Relaxed crystal structures

MnCr2Se4 (C2/m), relaxed in r2SCAN:
{"group": "C2/m", "cell": {"a": 13.728, "b": 3.69, "c": 6.399, "beta": 117.77}, "sites": [["Mn", "2a", 0, 0, 0], ["Cr", "4i", 0.2565, 0, 0.2681], ["Se", "4i", 0.132, 0, 0.461], ["Se", "4i", 0.3635, 0, 0.0272]]}

Rb2MnCl6 (Fm-3m), relaxed in r2SCAN:
{"group": "Fm-3m", "cell": {"a": 9.902}, "sites": [["Rb", "8c", 0.25, 0.25, 0.25], ["Mn", "4a", 0, 0, 0], ["Cl", "24e", 0.2306, 0, 0]]}

K2MnSe2 (Ibam), relaxed in r2SCAN:
{"group": "Ibam", "cell": {"a": 7.133, "b": 13.222, "c": 6.373}, "sites": [["K", "8j", 0.1637, 0.3544, 0], ["Mn", "4a", 0, 0, 0.25], ["Se", "8j", 0.1969, 0.1053, 0]]}

Na2MnCl4 (Pbam), relaxed in r2SCAN:
{"group": "Pbam", "cell": {"a": 6.908, "b": 11.879, "c": 3.833}, "sites": [["Na", "4g", 0.0859, 0.3192, 0], ["Mn", "2b", 0, 0, 0.5], ["Cl", "4g", 0.2397, 0.0442, 0], ["Cl", "4h", 0.1216, 0.8026, 0.5]]}

CdGa2Se4 (I-4), relaxed in r2SCAN:
{"group": "I-4", "cell": {"a": 5.815, "c": 10.813}, "sites": [["Cd", "2a", 0, 0, 0], ["Ga", "2b", 0, 0, 0.5], ["Ga", "2c", 0, 0.5, 0.25], ["Se", "8g", 0.228, 0.2366, 0.6376]]}

BiMnS2Cl (Pnma), relaxed in r2SCAN:
{"group": "Pnma", "cell": {"a": 9.417, "b": 3.889, "c": 12.356}, "sites": [["Bi", "4c", 0.1997, 0.25, 0.0316], ["Mn", "4c", 0.4988, 0.25, 0.7589], ["S", "4c", 0.252, 0.25, 0.6782], ["S", "4c", 0.447, 0.25, 0.3835], ["Cl", "4c", 0.0612, 0.25, 0.3858]]}

Ba2MnTe3 (Pnma), relaxed in r2SCAN:
{"group": "Pnma", "cell": {"a": 9.801, "b": 4.766, "c": 19.098}, "sites": [["Ba", "4c", 0.0817, 0.25, 0.2127], ["Ba", "4c", 0.248, 0.25, 0.9585], ["Mn", "4c", 0.1307, 0.25, 0.6354], ["Te", "4c", -0.0003, 0.25, 0.3992], ["Te", "4c", 0.1841, 0.25, 0.7753], ["Te", "4c", 0.3784, 0.25, 0.5717]]}

Cs2MnTe2 (Ibam), relaxed in r2SCAN:
{"group": "Ibam", "cell": {"a": 8.026, "b": 15.41, "c": 7.159}, "sites": [["Cs", "8j", 0.1705, 0.3545, 0], ["Mn", "4a", 0, 0, 0.25], ["Te", "8j", 0.1809, 0.0992, 0]]}

Rb3Mn2Br7 (I4/mmm), relaxed in r2SCAN:
{"group": "I4/mmm", "cell": {"a": 5.357, "c": 27.55}, "sites": [["Rb", "2a", 0, 0, 0], ["Rb", "4e", 0, 0, 0.1803], ["Mn", "4e", 0, 0, 0.4007], ["Br", "2b", 0, 0, 0.5], ["Br", "4e", 0, 0, 0.3054], ["Br", "8g", 0, 0.5, 0.095]]}

TlMnCl3 (Pnma), relaxed in r2SCAN:
{"group": "Pnma", "cell": {"a": 7.055, "b": 10.026, "c": 7.054}, "sites": [["Tl", "4c", 0.024, 0.25, 0.5037], ["Mn", "4a", 0, 0, 0], ["Cl", "4c", 0.4984, 0.25, 0.4606], ["Cl", "8d", 0.2229, 0.5199, 0.2771]]}

Cs3MnBr5 (I4/mcm), relaxed in r2SCAN:
{"group": "I4/mcm", "cell": {"a": 9.658, "c": 15.559}, "sites": [["Cs", "4a", 0, 0, 0.25], ["Cs", "8h", 0.1591, 0.6591, 0], ["Mn", "4b", 0, 0.5, 0.25], ["Br", "4c", 0, 0, 0], ["Br", "16l", 0.1458, 0.6458, 0.3457]]}
